Relaxed crystal structures

Sr3Mn2O7 (I4/mmm), relaxed in r2SCAN+U:
{"group": "I4/mmm", "cell": {"a": 3.796, "c": 20.078}, "sites": [["Sr", "2a", 0, 0, 0], ["Sr", "4e", 0, 0, 0.1835], ["Mn", "4e", 0, 0, 0.4035], ["O", "2b", 0, 0, 0.5], ["O", "4e", 0, 0, 0.3086], ["O", "8g", 0, 0.5, 0.0957]]}

Mn2O3 (R-3c), relaxed in r2SCAN+U:
{"group": "R-3c", "cell": {"a": 5.088, "c": 13.814}, "sites": [["Mn", "12c", 0, 0, 0.1497], ["O", "18e", 0.3038, 0, 0.25]]}

Mn3O4 (Cmmm), relaxed in r2SCAN+U:
{"group": "Cmmm", "cell": {"a": 6.311, "b": 8.683, "c": 2.981}, "sites": [["Mn", "2a", 0, 0, 0], ["Mn", "4f", 0.25, 0.25, 0.5], ["O", "4h", 0.1976, 0, 0.5], ["O", "4i", 0, 0.2195, 0]]}

Mn5O8 (R-3m), relaxed in r2SCAN+U:
{"group": "R-3m", "cell": {"a": 5.861, "c": 15.595}, "sites": [["Mn", "9e", 0.5, 0, 0], ["Mn", "3a", 0, 0, 0], ["Mn", "3b", 0, 0, 0.5], ["O", "18h", 0.1828, 0.8172, 0.0656], ["O", "6c", 0, 0, 0.2713]]}
